Relaxed surfaces of Ba4Pd3 (C2/m)

Miller indices refer to the conventional cell with roughly a = 15.2 Å, b = 4.4 Å, c = 14.4 Å, beta = 90.8°. A slab's termination, or an adsorbate's site, needn't be the most stable one. Unless it was free, the lattice is the bulk crystal's, which may come from another functional.

A (001) slab (8 Ba and 6 Pd atoms, net moment 0.8 μB), relaxed in r2SCAN:
14
Lattice="4.373 0 0 -2.1865 7.6655 0 0 0 26.957" pbc="T T F"
Ba 2.187 5.356 7.966
Ba 2.187 1.374 8.159
Pd 0 3.38 9.391
Pd 0 6.233 10.087
Ba 0 0.568 11.574
Ba 2.187 4.216 11.758
Pd 0 6.269 13.038
Pd 2.187 1.396 13.919
Ba 0 3.449 15.199
Ba 2.187 7.097 15.383
Pd 2.187 1.433 16.87
Pd 2.187 4.285 17.566
Ba 0 6.292 18.798
Ba 0 2.31 18.991

A (001) slab with H added as an adsorbate (16 Ba, 1 H and 12 Pd atoms, net moment 1.3 μB), relaxed in r2SCAN with the first 20 atoms held:
29
Lattice="2.1865 7.6655 0 -8.7461 0 0 0 0 26.957" pbc="T T F"
Ba -6.56 5.356 6.716
Ba -2.187 5.356 6.716
Ba -6.56 1.374 6.909
Ba -2.187 1.374 6.909
Pd -4.373 3.38 8.141
Pd 0 3.38 8.141
Pd -4.373 6.233 8.837
Pd 0 6.233 8.837
Ba -4.373 0.568 10.324
Ba 0 0.568 10.324
Ba -6.56 4.216 10.508
Ba -2.187 4.216 10.508
Pd -4.373 6.269 11.788
Pd 0 6.269 11.788
Pd -6.56 1.396 12.669
Pd -2.187 1.396 12.669
Ba -4.373 3.449 13.949
Ba 0 3.449 13.949
Ba -6.56 7.097 14.133
Ba -2.187 7.097 14.133
Pd -2.186 1.414 15.608
Pd -6.562 1.457 15.61
Pd -6.541 4.277 16.285
Pd -2.208 4.285 16.304
Ba 0.105 6.328 17.618
Ba -4.469 6.402 17.604
Ba -4.345 2.373 17.716
Ba -0.027 2.251 17.762
H -6.569 7.518 18.777

A (001) slab with H added as an adsorbate (16 Ba, 1 H and 12 Pd atoms, net moment 1.5 μB), relaxed in r2SCAN with the first 20 atoms held:
29
Lattice="2.1865 7.6655 0 -8.7461 0 0 0 0 26.957" pbc="T T F"
Ba -6.56 5.356 6.716
Ba -2.187 5.356 6.716
Ba -6.56 1.374 6.909
Ba -2.187 1.374 6.909
Pd -4.373 3.38 8.141
Pd 0 3.38 8.141
Pd -4.373 6.233 8.837
Pd 0 6.233 8.837
Ba -4.373 0.568 10.324
Ba 0 0.568 10.324
Ba -6.56 4.216 10.508
Ba -2.187 4.216 10.508
Pd -4.373 6.269 11.788
Pd 0 6.269 11.788
Pd -6.56 1.396 12.669
Pd -2.187 1.396 12.669
Ba -4.373 3.449 13.949
Ba 0 3.449 13.949
Ba -6.56 7.097 14.133
Ba -2.187 7.097 14.133
Pd -2.187 1.446 15.607
Pd -6.559 1.473 15.617
Pd -6.554 4.284 16.363
Pd -2.193 4.351 16.463
Ba -4.34 6.303 17.597
Ba -0.029 6.268 17.602
Ba -0.054 2.339 17.764
Ba -4.323 2.375 17.772
H -2.182 4.372 18.255

A (001) slab with H added as an adsorbate (16 Ba, 1 H and 12 Pd atoms, net moment 1.2 μB), relaxed in r2SCAN with the first 20 atoms held:
29
Lattice="2.1865 7.6655 0 -8.7461 0 0 0 0 26.957" pbc="T T F"
Ba -6.56 5.356 6.716
Ba -2.187 5.356 6.716
Ba -6.56 1.374 6.909
Ba -2.187 1.374 6.909
Pd -4.373 3.38 8.141
Pd 0 3.38 8.141
Pd -4.373 6.233 8.837
Pd 0 6.233 8.837
Ba -4.373 0.568 10.324
Ba 0 0.568 10.324
Ba -6.56 4.216 10.508
Ba -2.187 4.216 10.508
Pd -4.373 6.269 11.788
Pd 0 6.269 11.788
Pd -6.56 1.396 12.669
Pd -2.187 1.396 12.669
Ba -4.373 3.449 13.949
Ba 0 3.449 13.949
Ba -6.56 7.097 14.133
Ba -2.187 7.097 14.133
Pd -2.185 1.474 15.504
Pd -6.566 1.424 15.656
Pd -2.191 4.316 16.314
Pd -6.547 4.236 16.351
Ba -4.389 6.232 17.486
Ba 0.021 6.376 17.594
Ba -4.221 2.222 17.797
Ba -0.147 2.266 17.804
H -2.173 0.94 19.017
